Relaxed surfaces of Gd6TeO12 (R-3)

Miller indices refer to the conventional cell with roughly a = 9.9 Å, c = 9.5 Å. A slab's termination, or an adsorbate's site, needn't be the most stable one. Unless it was free, the lattice is the bulk crystal's, which may come from another functional.

A (0001) slab (24 Gd, 48 O and 4 Te atoms), relaxed in r2SCAN:
76
Lattice="9.925 0 0 4.9625 8.5953 0 0 0 26.9468" pbc="T T F"
O 1.665 0.396 7.853
O 8.75 1.244 7.853
O 4.473 6.956 7.853
O 11.167 4.157 8.118
O 7.941 5.441 8.118
O 10.667 7.593 8.118
Gd 9.088 3.569 8.557
Gd 12.215 6.086 8.557
Gd 8.472 7.536 8.557
Te 0 0 8.758
Gd 6.522 0.946 8.983
Gd 2.52 2.474 8.983
Gd 5.845 5.175 8.983
O 4.192 1.002 9.32
O 6.961 3.129 9.32
O 3.734 4.464 9.32
O 10.397 1.589 9.869
O 6.102 7.392 9.869
O 13.276 8.21 9.869
O 9.387 4.161 10.847
O 11.553 6.049 10.847
O 8.835 6.981 10.847
O 6.247 1.188 11.22
O 2.868 2.591 11.22
O 5.773 4.816 11.22
Gd 4.118 0.708 11.654
Gd 7.253 3.212 11.654
Gd 3.517 4.676 11.654
Te 9.925 5.73 11.897
Gd 10.734 2.191 12.113
Gd 6.456 6.799 12.113
Gd 12.585 8.2 12.113
O 2.074 0.309 12.543
O 8.62 1.641 12.543
O 4.193 6.645 12.543
O 11.022 4.511 12.944
O 8.321 5.39 12.944
O 10.432 7.29 12.944
O 4.455 1.306 14.002
O 6.567 3.206 14.002
O 3.866 4.084 14.002
O 10.694 1.95 14.404
O 6.267 6.954 14.404
O 12.814 8.286 14.404
Gd 2.302 0.395 14.834
Gd 8.432 1.797 14.834
Gd 4.153 6.404 14.834
Te 4.962 2.865 15.05
Gd 11.371 3.92 15.292
Gd 7.634 5.383 15.292
Gd 10.77 7.888 15.292
O 9.115 3.779 15.726
O 12.02 6.005 15.726
O 8.64 7.407 15.726
O 6.053 1.614 16.1
O 3.334 2.546 16.1
O 5.501 4.435 16.1
O 1.612 0.385 17.078
O 8.785 1.203 17.078
O 4.49 7.007 17.078
O 11.153 4.131 17.626
O 7.926 5.466 17.626
O 10.696 7.593 17.626
Gd 9.042 3.42 17.964
Gd 12.367 6.121 17.964
Gd 8.366 7.65 17.964
Te 0 0 18.189
Gd 6.415 1.06 18.389
Gd 2.673 2.51 18.389
Gd 5.8 5.026 18.389
O 4.221 1.003 18.829
O 6.946 3.154 18.829
O 3.72 4.439 18.829
O 10.415 1.639 19.094
O 6.137 7.351 19.094
O 13.223 8.2 19.094

A (21-31) slab (24 Gd, 48 O and 4 Te atoms), relaxed in r2SCAN:
76
Lattice="6.5438 0 0 2.9483 13.4049 0 0 0 26.9505" pbc="T T F"
O 6.49 7.796 7.837
O 3.153 9.533 7.964
O 6.243 11.711 8.017
O 3.096 5.959 8.168
O 0.484 0.28 8.424
O 2.85 1.728 8.522
Gd 7.439 9.762 8.532
Gd 4.411 7.787 8.666
Gd 7.491 13.314 8.75
Gd 3.997 4.14 8.929
Gd 7.594 6.262 8.948
Gd 4.167 11.27 8.881
Te 1.057 1.955 9.086
O 5.717 2.407 9.138
O 1.525 3.807 9.306
O 5.502 5.721 9.539
O 8.469 11.502 9.61
O 5.395 9.556 9.778
O 8.245 8.154 10.13
O 4.238 0.159 10.899
O 1.136 1.624 10.925
O 4.027 3.986 11.106
O 4.144 11.715 11.182
O 1.416 5.909 11.488
O 3.856 7.393 11.582
Gd 5.204 2.044 11.721
Gd 5.493 5.721 11.799
Gd 8.498 11.781 11.842
Te 1.996 7.732 11.975
Gd 4.997 9.733 11.965
Gd 2.021 3.656 12.06
Gd 5.263 13.319 12.209
O 6.637 8.005 12.403
O 2.529 9.535 12.431
O 6.378 3.696 12.668
O 6.456 11.448 12.686
O 3.301 1.908 12.899
O 6.322 0.398 13.075
O 2.189 7.314 13.876
O 5.209 5.804 14.053
O 2.131 4.016 14.283
O 5.002 9.669 14.265
O 8.929 11.582 14.52
O 4.821 13.112 14.549
Gd 6.194 7.798 14.743
Gd 6.489 4.057 14.892
Gd 6.461 11.384 14.987
Te 9.462 13.385 14.977
Gd 2.961 9.335 15.11
Gd 3.017 1.991 15.153
Gd 3.305 5.668 15.232
O 4.654 0.319 15.368
O 0.55 1.803 15.463
O 4.483 3.726 15.845
O 7.314 9.402 15.769
O 7.374 6.088 16.026
O 4.272 7.552 16.052
O 3.213 12.963 16.821
O 6.063 11.561 17.174
O 2.989 9.614 17.342
O 3.007 1.992 17.413
O 6.984 3.906 17.646
O 2.792 5.304 17.815
Te 7.453 5.757 17.866
Gd 0.915 1.45 18.004
Gd 4.513 3.572 18.022
Gd 7.291 9.847 18.071
Gd 3.967 7.803 18.202
Gd 7.045 13.329 18.288
O 5.659 5.984 18.43
Gd 4.018 11.355 18.42
O 8.025 7.432 18.527
O 5.413 1.752 18.784
O 5.215 9.406 18.935
O 8.304 11.583 18.988
O 4.967 13.321 19.116
